Relaxed structures from a DFT study of the reaction Cl(g) + H* → HCl(g) (abstraction by a radical) at a surface Si atom on H-covered Si(001)-2×1

They can include metastable forms and reference structures, such as a clean host or a free molecule. Learned potentials proposed many of the starting structures, and made any amorphous part.

A slab (ClH48Si112, net moment 1 μB), relaxed in r2SCAN+rVV10 with the first 64 atoms held:
161
Lattice="15.3748 0 0 0 15.3748 0 0 0 25" pbc="T T F"
H 1.922 0.789 6
H 5.766 0.789 6
H 9.609 0.789 6
H 13.453 0.789 6
H 1.922 3.055 6
H 5.766 3.055 6
H 9.609 3.055 6
H 13.453 3.055 6
H 1.922 4.633 6
H 5.766 4.633 6
H 9.609 4.633 6
H 13.453 4.633 6
H 1.922 6.899 6
H 5.766 6.899 6
H 9.609 6.899 6
H 13.453 6.899 6
H 1.922 8.476 6
H 5.766 8.476 6
H 9.609 8.476 6
H 13.453 8.476 6
H 1.922 10.742 6
H 5.766 10.742 6
H 9.609 10.742 6
H 13.453 10.742 6
H 1.922 12.32 6
H 5.766 12.32 6
H 9.609 12.32 6
H 13.453 12.32 6
H 1.922 14.586 6
H 5.766 14.586 6
H 9.609 14.586 6
H 13.453 14.586 6
Si 1.922 1.922 6.968
Si 5.766 1.922 6.968
Si 9.609 1.922 6.968
Si 13.453 1.922 6.968
Si 1.922 5.766 6.968
Si 5.766 5.766 6.968
Si 9.609 5.766 6.968
Si 13.453 5.766 6.968
Si 1.922 9.609 6.968
Si 5.766 9.609 6.968
Si 9.609 9.609 6.968
Si 13.453 9.609 6.968
Si 1.922 13.453 6.968
Si 5.766 13.453 6.968
Si 9.609 13.453 6.968
Si 13.453 13.453 6.968
Si 0 1.922 8.327
Si 3.844 1.922 8.327
Si 7.687 1.922 8.327
Si 11.531 1.922 8.327
Si 0 5.766 8.327
Si 3.844 5.766 8.327
Si 7.687 5.766 8.327
Si 11.531 5.766 8.327
Si 0 9.609 8.327
Si 3.844 9.609 8.327
Si 7.687 9.609 8.327
Si 11.531 9.609 8.327
Si 0 13.453 8.327
Si 3.844 13.453 8.327
Si 7.687 13.453 8.327
Si 11.531 13.453 8.327
Si 3.878 0 9.684
Si 7.65 0 9.684
Si 3.888 3.845 9.685
Si 7.648 3.848 9.692
Si 11.563 3.842 9.678
Si 15.346 3.849 9.689
Si 3.887 7.686 9.685
Si 7.648 7.683 9.692
Si 11.562 7.689 9.678
Si 15.346 7.682 9.689
Si 3.878 11.531 9.684
Si 7.65 11.531 9.684
Si 11.557 11.533 9.68
Si 15.337 11.533 9.678
Si 11.557 15.373 9.68
Si 15.337 15.373 9.678
Si 1.917 11.537 10.947
Si 1.917 15.369 10.947
Si 9.604 0 10.957
Si 1.944 3.838 10.969
Si 9.611 3.842 10.955
Si 1.943 7.693 10.969
Si 9.611 7.688 10.955
Si 9.604 11.531 10.957
Si 5.763 0.003 11.132
Si 13.452 3.839 11.117
Si 13.451 7.692 11.117
Si 5.764 11.528 11.132
Si 13.446 11.538 11.113
Si 13.446 15.368 11.113
Si 5.758 3.853 11.15
Si 5.757 7.678 11.15
Si 1.912 1.907 12.266
Si 9.604 1.922 12.272
Si 1.875 5.765 12.265
Si 9.627 5.766 12.263
Si 1.912 9.624 12.266
Si 9.604 9.609 12.272
Si 1.917 13.453 12.27
Si 9.604 13.453 12.273
Si 5.765 1.925 12.54
Si 13.442 1.91 12.507
Si 13.449 5.765 12.503
Si 5.765 9.606 12.54
Si 13.442 9.621 12.506
Si 5.763 13.453 12.531
Si 13.446 13.453 12.52
Si 5.76 5.765 12.578
Si 0.088 1.907 13.743
Si 0.088 9.623 13.743
Si 3.718 1.915 13.757
Si 7.801 1.929 13.778
Si 11.424 1.916 13.755
Si 0.09 5.765 13.762
Si 7.833 5.765 13.766
Si 11.437 5.766 13.757
Si 3.718 9.616 13.757
Si 7.801 9.602 13.778
Si 11.424 9.615 13.755
Si 0.101 13.453 13.759
Si 3.727 13.453 13.766
Si 7.795 13.453 13.771
Si 11.418 13.453 13.763
Si 4.149 5.766 14.397
Si 0.706 -0.001 14.98
Si 3.113 -0.001 14.982
Si 8.407 0.001 14.988
Si 10.815 0 14.983
Si 0.659 3.831 14.962
Si 3.045 3.771 15.041
Si 8.439 3.848 14.991
Si 10.841 3.839 14.973
Si 0.658 7.7 14.962
Si 8.439 7.683 14.991
Si 10.841 7.692 14.973
Si 3.044 7.76 15.041
Si 0.706 11.532 14.979
Si 3.113 11.532 14.982
Si 8.407 11.53 14.988
Si 10.815 11.531 14.983
Cl 5.536 5.766 16.055
H 0.105 3.831 16.349
H 0.105 7.699 16.348
H 0.163 0.004 16.37
H 3.647 0.006 16.376
H 11.356 0.002 16.374
H 7.941 3.84 16.394
H 11.39 3.837 16.362
H 7.941 7.69 16.394
H 11.391 7.694 16.361
H 0.163 11.526 16.37
H 3.647 11.525 16.376
H 7.876 11.532 16.383
H 11.356 11.53 16.374
H 7.876 15.373 16.383
H 3.44 3.565 16.466
H 3.44 7.967 16.465

A slab (ClH48Si112, net moment 1 μB), relaxed in r2SCAN+rVV10 with the first 64 atoms held:
161
Lattice="15.3748 0 0 0 15.3748 0 0 0 25" pbc="T T F"
H 1.922 0.789 6
H 5.766 0.789 6
H 9.609 0.789 6
H 13.453 0.789 6
H 1.922 3.055 6
H 5.766 3.055 6
H 9.609 3.055 6
H 13.453 3.055 6
H 1.922 4.633 6
H 5.766 4.633 6
H 9.609 4.633 6
H 13.453 4.633 6
H 1.922 6.899 6
H 5.766 6.899 6
H 9.609 6.899 6
H 13.453 6.899 6
H 1.922 8.476 6
H 5.766 8.476 6
H 9.609 8.476 6
H 13.453 8.476 6
H 1.922 10.742 6
H 5.766 10.742 6
H 9.609 10.742 6
H 13.453 10.742 6
H 1.922 12.32 6
H 5.766 12.32 6
H 9.609 12.32 6
H 13.453 12.32 6
H 1.922 14.586 6
H 5.766 14.586 6
H 9.609 14.586 6
H 13.453 14.586 6
Si 1.922 1.922 6.968
Si 5.766 1.922 6.968
Si 9.609 1.922 6.968
Si 13.453 1.922 6.968
Si 1.922 5.766 6.968
Si 5.766 5.766 6.968
Si 9.609 5.766 6.968
Si 13.453 5.766 6.968
Si 1.922 9.609 6.968
Si 5.766 9.609 6.968
Si 9.609 9.609 6.968
Si 13.453 9.609 6.968
Si 1.922 13.453 6.968
Si 5.766 13.453 6.968
Si 9.609 13.453 6.968
Si 13.453 13.453 6.968
Si 0 1.922 8.327
Si 3.844 1.922 8.327
Si 7.687 1.922 8.327
Si 11.531 1.922 8.327
Si 0 5.766 8.327
Si 3.844 5.766 8.327
Si 7.687 5.766 8.327
Si 11.531 5.766 8.327
Si 0 9.609 8.327
Si 3.844 9.609 8.327
Si 7.687 9.609 8.327
Si 11.531 9.609 8.327
Si 0 13.453 8.327
Si 3.844 13.453 8.327
Si 7.687 13.453 8.327
Si 11.531 13.453 8.327
Si 3.881 0 9.683
Si 7.653 0.001 9.68
Si 15.357 0.005 9.673
Si 3.876 3.843 9.684
Si 7.649 3.84 9.679
Si 11.565 3.842 9.682
Si 15.345 3.842 9.68
Si 3.871 7.687 9.683
Si 7.659 7.692 9.691
Si 11.557 7.691 9.693
Si 15.329 7.693 9.694
Si 3.878 11.53 9.685
Si 7.654 11.527 9.684
Si 11.565 11.528 9.685
Si 15.343 11.528 9.685
Si 11.566 15.373 9.683
Si 9.604 3.83 10.945
Si 1.929 0.002 10.957
Si 1.922 3.846 10.958
Si 1.915 7.689 10.959
Si 9.61 7.701 10.983
Si 1.923 11.531 10.959
Si 9.61 11.504 10.957
Si 9.608 15.366 10.954
Si 13.47 0.02 11.102
Si 5.764 3.838 11.125
Si 13.458 3.846 11.117
Si 5.761 7.68 11.122
Si 5.767 11.524 11.13
Si 13.454 11.528 11.128
Si 5.768 15.372 11.124
Si 13.437 7.71 11.15
Si 1.926 1.924 12.273
Si 9.612 1.911 12.27
Si 9.597 5.749 12.255
Si 1.918 5.767 12.274
Si 1.913 9.61 12.276
Si 9.608 9.62 12.33
Si 9.602 13.423 12.256
Si 1.933 13.454 12.273
Si 5.77 1.917 12.528
Si 13.459 1.926 12.523
Si 5.762 5.759 12.525
Si 13.455 5.764 12.517
Si 5.756 9.595 12.527
Si 5.773 13.452 12.526
Si 13.495 13.471 12.488
Si 13.427 9.638 12.581
Si 11.456 13.552 13.639
Si 11.416 5.736 13.724
Si 0.114 1.925 13.765
Si 3.738 1.923 13.767
Si 7.803 1.909 13.767
Si 11.427 1.921 13.76
Si 0.105 5.767 13.768
Si 3.732 5.766 13.766
Si 7.794 5.75 13.76
Si 0.107 9.616 13.78
Si 3.727 9.607 13.768
Si 7.769 9.586 13.793
Si 7.808 13.444 13.762
Si 0.124 13.458 13.767
Si 3.743 13.454 13.768
Si 11.395 9.624 13.871
Si 0.724 0.005 14.987
Si 3.132 0.002 14.987
Si 0.718 3.846 14.987
Si 3.126 3.845 14.987
Si 8.409 3.833 14.983
Si 10.816 3.84 14.976
Si 10.819 7.616 14.977
Si 0.713 7.687 14.992
Si 3.122 7.686 14.989
Si 8.408 7.654 15.001
Si 0.724 11.538 14.993
Si 3.133 11.533 14.988
Si 8.259 11.524 15.039
Si 8.425 15.362 14.983
Si 10.831 15.367 14.973
Si 10.56 11.126 15.548
H 11.416 12.25 16.005
H 11.386 7.513 16.348
H 7.536 11.556 16.344
H 0.187 0.001 16.38
H 3.668 0.003 16.381
H 0.182 3.842 16.38
H 3.662 3.846 16.38
H 7.874 3.833 16.377
H 11.362 3.855 16.365
H 7.87 7.631 16.391
H 0.179 7.682 16.385
H 3.659 7.687 16.381
H 0.188 11.547 16.386
H 3.671 11.532 16.38
H 11.394 15.332 16.354
H 7.895 15.354 16.378
Cl 10.339 10.036 17.341
